Relaxed structures from a DFT study of a free-standing (10-10) film of 6 cation layers cut from wurtzite (P63mc) AlN; 2×1 cell, with 2 H2O taken up on each face per 31 Å² cell

They can include metastable forms, forms that only their symmetry keeps from distorting, and reference structures, such as a clean host or a free molecule. Many lattices were held, and may come from another functional. Learned potentials proposed many of the starting structures, and made any amorphous part.

A film (24 Al, 8 H, 24 N and 4 O atoms), relaxed in r2SCAN+rVV10:
60
Lattice="6.2034 0 0 0 4.9695 0 0 0 33.2" pbc="T T F"
H 0.141 0.546 7.007
H 5.548 4.12 7.198
H 2.136 4.253 7.407
N 0.063 4.705 7.611
O 3.034 4.251 7.784
H 3.093 2.281 8.558
Al 6.192 0.037 9.393
Al 3.083 4.918 9.376
N 3.09 1.85 9.496
O 6.197 1.85 9.688
Al 4.649 2.497 10.35
N 1.518 4.383 10.328
N 4.652 4.371 10.3
Al 1.534 2.509 10.355
Al 1.534 0.002 12.116
N 1.545 1.9 12.134
N 4.633 1.896 12.129
Al 4.639 4.966 12.105
Al 3.089 2.487 13.029
Al 6.19 2.485 13.023
N 3.089 4.384 13.01
N 6.186 4.383 13.014
Al 3.089 0.002 14.804
Al 6.188 0.002 14.805
N 3.089 1.899 14.816
N 6.19 1.899 14.812
Al 1.537 2.487 15.708
Al 4.64 2.488 15.708
N 1.537 4.384 15.7
N 4.638 4.384 15.702
Al 1.538 0.003 17.491
Al 4.639 0.003 17.491
N 1.537 1.9 17.499
N 4.64 1.899 17.498
Al 3.09 2.487 18.394
Al 6.189 2.488 18.395
N 3.089 4.384 18.387
N 6.19 4.384 18.383
Al 3.089 0.002 20.176
Al 6.19 0.004 20.17
N 3.092 1.9 20.185
N 6.189 1.901 20.189
Al 1.541 2.489 21.083
Al 4.639 2.484 21.094
N 1.531 4.387 21.065
N 4.646 4.383 21.071
Al 1.544 0.026 22.844
Al 4.633 0.015 22.849
N 1.56 1.901 22.872
N 4.629 1.889 22.899
O 3.084 4.337 23.511
N 6.192 4.338 23.704
Al 6.199 2.437 23.823
Al 3.09 2.524 23.806
H 6.189 4.768 24.641
O 0.047 1.774 25.416
N 3.021 2.221 25.588
H 0.945 1.772 25.792
H 3.744 1.639 25.998
H 2.939 3.03 26.193

A film (24 Al, 8 H, 24 N and 4 O atoms), relaxed in r2SCAN+rVV10:
60
Lattice="6.2034 0 0 0 4.9695 0 0 0 33.2" pbc="T T F"
H 0.155 0.551 7.012
H 5.568 4.12 7.19
H 2.158 4.253 7.401
N 0.081 4.703 7.608
O 3.054 4.246 7.781
H 3.11 2.268 8.557
Al 0.006 0.025 9.392
Al 3.1 4.906 9.376
N 3.107 1.838 9.495
O 0.011 1.838 9.688
Al 4.666 2.484 10.349
N 1.536 4.37 10.326
N 4.67 4.358 10.298
Al 1.552 2.496 10.355
N 1.562 1.884 12.133
N 4.651 1.88 12.128
Al 1.552 4.955 12.115
Al 4.658 4.95 12.104
Al 0.004 2.467 13.023
Al 3.107 2.47 13.028
N 0.001 4.365 13.013
N 3.107 4.366 13.009
N 0.003 1.879 14.811
N 3.106 1.879 14.815
Al 0.002 4.951 14.805
Al 3.106 4.952 14.803
Al 1.554 2.467 15.708
Al 4.657 2.467 15.708
N 1.555 4.364 15.7
N 4.655 4.363 15.701
N 1.554 1.879 17.499
N 4.656 1.879 17.498
Al 1.554 4.952 17.491
Al 4.655 4.952 17.491
Al 0.002 2.468 18.395
Al 3.106 2.467 18.394
N 0.003 4.364 18.383
N 3.105 4.364 18.387
N 0.002 1.882 20.189
N 3.108 1.881 20.186
Al 0.002 4.955 20.17
Al 3.104 4.952 20.176
Al 1.557 2.471 21.083
Al 4.655 2.465 21.094
N 1.546 4.369 21.065
N 4.661 4.365 21.071
Al 1.557 0.011 22.844
Al 4.646 4.969 22.849
N 1.573 1.885 22.872
N 4.642 1.873 22.9
O 3.098 4.322 23.51
N 0.002 4.323 23.704
Al 0.008 2.422 23.823
Al 3.103 2.51 23.806
H 6.201 4.754 24.641
O 0.055 1.761 25.417
N 3.029 2.215 25.589
H 0.951 1.764 25.797
H 3.752 1.638 26.006
H 2.947 3.03 26.188
